Relaxed structures from a DFT study of CO2 adsorbed on Mo(110) precovered with 10.7 CO per nm²

They can include metastable forms and reference structures, such as a clean host or a free molecule. Learned potentials proposed many of the starting structures, and made any amorphous part.

A slab (C13Mo64O14), relaxed in rev-vdW-DF2 with the first 32 atoms held:
91
Lattice="10.9074 0 0 -3.6358 10.2836 0 0 0 25" pbc="T T F"
Mo 0 0 6
Mo 2.727 0 6
Mo 5.454 0 6
Mo 8.181 0 6
Mo -0.909 2.571 6
Mo 1.818 2.571 6
Mo 4.545 2.571 6
Mo 7.272 2.571 6
Mo -1.818 5.142 6
Mo 0.909 5.142 6
Mo 3.636 5.142 6
Mo 6.363 5.142 6
Mo -2.727 7.713 6
Mo 0 7.713 6
Mo 2.727 7.713 6
Mo 5.454 7.713 6
Mo 0.909 1.285 8.226
Mo 3.636 1.285 8.226
Mo 6.363 1.285 8.226
Mo 9.089 1.285 8.226
Mo 0 3.856 8.226
Mo 2.727 3.856 8.226
Mo 5.454 3.856 8.226
Mo 8.181 3.856 8.226
Mo -0.909 6.427 8.226
Mo 1.818 6.427 8.226
Mo 4.545 6.427 8.226
Mo 7.272 6.427 8.226
Mo -1.818 8.998 8.226
Mo 0.909 8.998 8.226
Mo 3.636 8.998 8.226
Mo 6.363 8.998 8.226
Mo -0.915 2.589 10.422
Mo 7.27 2.559 10.449
Mo -1.809 5.143 10.439
Mo 3.648 5.14 10.441
Mo -0.016 7.719 10.446
Mo -0.903 10.272 10.443
Mo 4.551 10.276 10.442
Mo 0.011 0.016 10.451
Mo 5.458 0.016 10.463
Mo 1.811 2.544 10.463
Mo 4.546 2.57 10.49
Mo 6.345 5.142 10.481
Mo 0.901 5.161 10.465
Mo 2.731 7.697 10.468
Mo 5.44 7.724 10.455
Mo 8.173 7.691 10.471
Mo 0.888 1.285 12.602
Mo 9.099 1.285 12.63
Mo 2.72 3.917 12.634
Mo 8.201 3.891 12.613
Mo 1.812 6.431 12.629
Mo 7.267 6.416 12.629
Mo 3.619 1.246 12.695
Mo 6.419 1.307 12.655
Mo -0.012 3.836 12.7
Mo 5.439 3.829 12.688
Mo -1.829 9.031 12.699
Mo 0.904 8.955 12.652
Mo 3.629 9.024 12.717
Mo 6.34 8.964 12.682
Mo -0.913 6.432 12.771
Mo 4.542 6.418 12.77
C 4.818 1.946 14.271
C 5.623 5.7 14.371
C 0.136 5.792 14.422
C -2.052 7.063 14.383
C 3.432 7.108 14.384
C -2.387 9.89 14.449
C 0.556 3 14.462
C 3.026 9.833 14.477
O 5.881 2.622 14.557
C 8.459 4.022 14.65
C 3.083 4.173 14.63
C 0.353 8.854 14.621
C 9.12 1.199 14.683
C 5.926 8.649 14.661
O 3.897 1.439 14.949
O 5.939 5.489 15.478
O 0.461 5.697 15.541
O -2.379 7.151 15.506
O 3.098 7.18 15.506
O 0.727 2.724 15.58
O 2.857 10.111 15.596
O -2.54 10.197 15.562
O 9.122 1.179 15.833
O 8.553 4.114 15.793
O 3.231 4.287 15.767
O 5.798 8.499 15.798
O 0.194 8.778 15.761

A slab (C13Mo64O14), relaxed in rev-vdW-DF2 with the first 32 atoms held:
91
Lattice="10.9074 0 0 -3.6358 10.2836 0 0 0 25" pbc="T T F"
Mo 0 0 6
Mo 2.727 0 6
Mo 5.454 0 6
Mo 8.181 0 6
Mo -0.909 2.571 6
Mo 1.818 2.571 6
Mo 4.545 2.571 6
Mo 7.272 2.571 6
Mo -1.818 5.142 6
Mo 0.909 5.142 6
Mo 3.636 5.142 6
Mo 6.363 5.142 6
Mo -2.727 7.713 6
Mo 0 7.713 6
Mo 2.727 7.713 6
Mo 5.454 7.713 6
Mo 0.909 1.285 8.226
Mo 3.636 1.285 8.226
Mo 6.363 1.285 8.226
Mo 9.089 1.285 8.226
Mo 0 3.856 8.226
Mo 2.727 3.856 8.226
Mo 5.454 3.856 8.226
Mo 8.181 3.856 8.226
Mo -0.909 6.427 8.226
Mo 1.818 6.427 8.226
Mo 4.545 6.427 8.226
Mo 7.272 6.427 8.226
Mo -1.818 8.998 8.226
Mo 0.909 8.998 8.226
Mo 3.636 8.998 8.226
Mo 6.363 8.998 8.226
Mo 5.442 0.008 10.418
Mo 7.26 2.579 10.418
Mo 9.078 5.149 10.417
Mo -0.011 7.721 10.417
Mo 8.18 0 10.488
Mo -0.909 2.571 10.488
Mo 1.837 2.557 10.457
Mo 4.549 2.568 10.457
Mo 0.909 5.142 10.487
Mo 3.656 5.128 10.457
Mo 6.366 5.139 10.458
Mo -2.724 7.711 10.457
Mo 2.727 7.713 10.488
Mo 5.473 7.699 10.458
Mo -3.616 10.27 10.458
Mo -0.906 10.281 10.458
Mo 9.063 1.305 12.625
Mo -0.026 3.875 12.625
Mo 1.792 6.446 12.625
Mo 3.609 9.017 12.625
Mo 0.916 1.281 12.684
Mo 3.656 1.271 12.711
Mo 6.365 1.284 12.661
Mo 5.474 3.843 12.711
Mo 2.736 3.85 12.681
Mo 8.184 3.855 12.661
Mo -0.907 6.426 12.657
Mo 4.552 6.422 12.684
Mo 7.29 6.414 12.71
Mo -1.799 8.985 12.71
Mo 0.911 8.996 12.662
Mo 6.369 8.994 12.684
C -0.034 1.955 14.34
C 1.78 4.526 14.325
C 3.6 7.094 14.339
C 5.419 9.666 14.339
C 2.974 1.757 14.569
C 4.788 4.324 14.569
C 6.604 6.895 14.567
C -2.481 9.472 14.567
C 6.158 1.432 14.694
C 7.982 4.003 14.697
C -1.143 6.593 14.681
C 0.704 9.141 14.697
O -0.404 2.22 15.421
O 1.404 4.791 15.406
O 3.228 7.357 15.42
O 5.047 9.93 15.42
O 2.782 1.895 15.706
O 4.594 4.459 15.706
O 6.413 7.029 15.705
O -2.672 9.607 15.705
O 6.087 1.483 15.844
O 7.912 4.055 15.846
O -1.227 6.652 15.831
O 0.63 9.192 15.846
C 0.482 5.582 18.135
O 1.146 6.542 18.077
O -0.183 4.622 18.191

A slab (C13Mo64O14), relaxed in rev-vdW-DF2 with the first 32 atoms held:
91
Lattice="10.9074 0 0 -3.6358 10.2836 0 0 0 25" pbc="T T F"
Mo 0 0 6
Mo 2.727 0 6
Mo 5.454 0 6
Mo 8.181 0 6
Mo -0.909 2.571 6
Mo 1.818 2.571 6
Mo 4.545 2.571 6
Mo 7.272 2.571 6
Mo -1.818 5.142 6
Mo 0.909 5.142 6
Mo 3.636 5.142 6
Mo 6.363 5.142 6
Mo -2.727 7.713 6
Mo 0 7.713 6
Mo 2.727 7.713 6
Mo 5.454 7.713 6
Mo 0.909 1.285 8.226
Mo 3.636 1.285 8.226
Mo 6.363 1.285 8.226
Mo 9.089 1.285 8.226
Mo 0 3.856 8.226
Mo 2.727 3.856 8.226
Mo 5.454 3.856 8.226
Mo 8.181 3.856 8.226
Mo -0.909 6.427 8.226
Mo 1.818 6.427 8.226
Mo 4.545 6.427 8.226
Mo 7.272 6.427 8.226
Mo -1.818 8.998 8.226
Mo 0.909 8.998 8.226
Mo 3.636 8.998 8.226
Mo 6.363 8.998 8.226
Mo 5.442 0.008 10.417
Mo 7.26 2.579 10.418
Mo 9.078 5.15 10.418
Mo -0.011 7.721 10.418
Mo 8.181 0 10.488
Mo -0.909 2.571 10.488
Mo 1.837 2.557 10.457
Mo 4.548 2.568 10.457
Mo 0.909 5.142 10.488
Mo 3.656 5.128 10.457
Mo 6.366 5.139 10.458
Mo -2.724 7.71 10.458
Mo 2.727 7.713 10.487
Mo 5.473 7.699 10.458
Mo -3.616 10.27 10.458
Mo -0.906 10.281 10.457
Mo 9.063 1.304 12.625
Mo -0.026 3.875 12.625
Mo 1.791 6.446 12.625
Mo 3.609 9.017 12.624
Mo 0.916 1.28 12.684
Mo 3.655 1.271 12.709
Mo 6.365 1.284 12.661
Mo 5.473 3.842 12.712
Mo 2.735 3.852 12.683
Mo 8.183 3.854 12.661
Mo -0.907 6.426 12.66
Mo 4.553 6.422 12.683
Mo 7.291 6.413 12.711
Mo -1.799 8.984 12.711
Mo 0.91 8.996 12.66
Mo 6.37 8.993 12.684
C -0.033 1.955 14.339
C 1.781 4.524 14.332
C 3.602 7.106 14.332
C 5.421 9.669 14.338
C 2.972 1.746 14.569
C 4.781 4.329 14.564
C 6.609 6.893 14.57
C -2.479 9.461 14.572
C 6.15 1.433 14.693
C 7.969 4.001 14.693
C -1.107 6.562 14.695
C 0.705 9.135 14.695
O -0.404 2.221 15.42
O 1.41 4.787 15.416
O 3.229 7.379 15.41
O 5.049 9.935 15.419
O 2.78 1.878 15.706
O 4.586 4.468 15.702
O 6.416 7.027 15.708
O -2.67 9.595 15.709
O 6.076 1.485 15.843
O 7.895 4.051 15.843
O -1.174 6.607 15.845
O 0.634 9.183 15.845
O 2.695 6.034 18.197
O 2.587 3.703 18.345
C 2.641 4.868 18.271

A slab (C13Mo64O14), relaxed in rev-vdW-DF2 with the first 32 atoms held:
91
Lattice="10.9074 0 0 -3.6358 10.2836 0 0 0 25" pbc="T T F"
Mo 0 0 6
Mo 2.727 0 6
Mo 5.454 0 6
Mo 8.181 0 6
Mo -0.909 2.571 6
Mo 1.818 2.571 6
Mo 4.545 2.571 6
Mo 7.272 2.571 6
Mo -1.818 5.142 6
Mo 0.909 5.142 6
Mo 3.636 5.142 6
Mo 6.363 5.142 6
Mo -2.727 7.713 6
Mo 0 7.713 6
Mo 2.727 7.713 6
Mo 5.454 7.713 6
Mo 0.909 1.285 8.226
Mo 3.636 1.285 8.226
Mo 6.363 1.285 8.226
Mo 9.089 1.285 8.226
Mo 0 3.856 8.226
Mo 2.727 3.856 8.226
Mo 5.454 3.856 8.226
Mo 8.181 3.856 8.226
Mo -0.909 6.427 8.226
Mo 1.818 6.427 8.226
Mo 4.545 6.427 8.226
Mo 7.272 6.427 8.226
Mo -1.818 8.998 8.226
Mo 0.909 8.998 8.226
Mo 3.636 8.998 8.226
Mo 6.363 8.998 8.226
Mo 5.442 0.008 10.418
Mo 7.26 2.579 10.418
Mo 9.078 5.15 10.417
Mo -0.012 7.721 10.418
Mo 8.18 0 10.488
Mo -0.909 2.571 10.488
Mo 1.838 2.557 10.458
Mo 4.548 2.568 10.457
Mo 0.908 5.142 10.487
Mo 3.656 5.128 10.457
Mo 6.366 5.139 10.457
Mo -2.724 7.71 10.457
Mo 2.727 7.713 10.488
Mo 5.474 7.699 10.457
Mo -3.616 10.27 10.458
Mo -0.906 10.281 10.458
Mo 9.063 1.304 12.625
Mo -0.027 3.875 12.624
Mo 1.791 6.446 12.625
Mo 3.61 9.017 12.625
Mo 0.916 1.28 12.684
Mo 3.655 1.272 12.711
Mo 6.365 1.284 12.661
Mo 5.473 3.843 12.711
Mo 2.735 3.851 12.683
Mo 8.183 3.855 12.66
Mo -0.907 6.427 12.66
Mo 4.552 6.421 12.684
Mo 7.292 6.414 12.709
Mo -1.798 8.985 12.711
Mo 0.911 8.997 12.66
Mo 6.37 8.993 12.684
C -0.038 1.949 14.339
C 1.772 4.519 14.332
C 3.599 7.093 14.334
C 5.417 9.662 14.339
C 2.976 1.755 14.57
C 4.785 4.332 14.563
C 6.616 6.899 14.569
C -2.475 9.467 14.572
C 6.156 1.437 14.693
C 7.971 4.007 14.693
C -1.108 6.574 14.695
C 0.715 9.14 14.694
O -0.412 2.211 15.419
O 1.388 4.78 15.409
O 3.226 7.352 15.417
O 5.042 9.923 15.42
O 2.786 1.892 15.708
O 4.591 4.469 15.702
O 6.427 7.036 15.707
O -2.666 9.602 15.709
O 6.084 1.49 15.843
O 7.898 4.059 15.843
O -1.177 6.626 15.844
O 0.649 9.189 15.845
O 2.532 5.578 18.209
C 3.583 6.087 18.278
O 4.632 6.597 18.347

A slab (C13Mo64O14), relaxed in rev-vdW-DF2 with the first 32 atoms held:
91
Lattice="10.9074 0 0 -3.6358 10.2836 0 0 0 25" pbc="T T F"
Mo 0 0 6
Mo 2.727 0 6
Mo 5.454 0 6
Mo 8.181 0 6
Mo -0.909 2.571 6
Mo 1.818 2.571 6
Mo 4.545 2.571 6
Mo 7.272 2.571 6
Mo -1.818 5.142 6
Mo 0.909 5.142 6
Mo 3.636 5.142 6
Mo 6.363 5.142 6
Mo -2.727 7.713 6
Mo 0 7.713 6
Mo 2.727 7.713 6
Mo 5.454 7.713 6
Mo 0.909 1.285 8.226
Mo 3.636 1.285 8.226
Mo 6.363 1.285 8.226
Mo 9.089 1.285 8.226
Mo 0 3.856 8.226
Mo 2.727 3.856 8.226
Mo 5.454 3.856 8.226
Mo 8.181 3.856 8.226
Mo -0.909 6.427 8.226
Mo 1.818 6.427 8.226
Mo 4.545 6.427 8.226
Mo 7.272 6.427 8.226
Mo -1.818 8.998 8.226
Mo 0.909 8.998 8.226
Mo 3.636 8.998 8.226
Mo 6.363 8.998 8.226
Mo 1.838 2.549 10.437
Mo 3.648 5.144 10.43
Mo -1.818 5.154 10.429
Mo -0.019 7.72 10.443
Mo 5.436 7.719 10.449
Mo -3.635 10.279 10.425
Mo 4.556 10.281 10.449
Mo 5.456 0.018 10.464
Mo -0.886 2.586 10.456
Mo 4.55 2.57 10.488
Mo 7.274 2.552 10.451
Mo 6.346 5.139 10.484
Mo 0.892 5.151 10.479
Mo 2.728 7.696 10.473
Mo 8.168 7.691 10.468
Mo -0.918 10.282 10.451
Mo 6.422 1.303 12.645
Mo 0.013 3.878 12.618
Mo 2.718 3.892 12.614
Mo 8.232 3.894 12.604
Mo 1.81 6.423 12.627
Mo 7.263 6.423 12.63
Mo 3.631 1.249 12.71
Mo 0.905 1.317 12.689
Mo 9.12 1.262 12.659
Mo 5.441 3.825 12.683
Mo -1.838 9.038 12.716
Mo 0.891 8.961 12.654
Mo 3.627 9.011 12.705
Mo 6.347 8.965 12.677
Mo -0.924 6.446 12.752
Mo 4.546 6.406 12.782
C 4.811 1.977 14.275
C -2.128 7.148 14.335
C 0.446 2.246 14.437
C 5.551 5.725 14.425
C 0.09 5.781 14.395
C 3.397 7.046 14.381
C 2.897 9.748 14.445
C -2.355 9.919 14.499
C 8.636 1.409 14.638
O 5.88 2.646 14.552
C 8.409 4.196 14.624
C 0.304 8.802 14.608
C 2.844 4.082 14.652
C 5.829 8.851 14.657
O 3.921 1.426 14.96
O 0.305 2.591 15.542
O 5.856 5.507 15.532
O 0.4 5.578 15.503
O 3.053 7.122 15.501
O -2.433 7.201 15.469
O 2.697 10.005 15.565
O -2.458 10.072 15.649
O 0.143 8.696 15.746
O 8.491 1.434 15.781
O 2.927 4.169 15.796
O 8.496 4.336 15.763
O 5.673 8.754 15.796
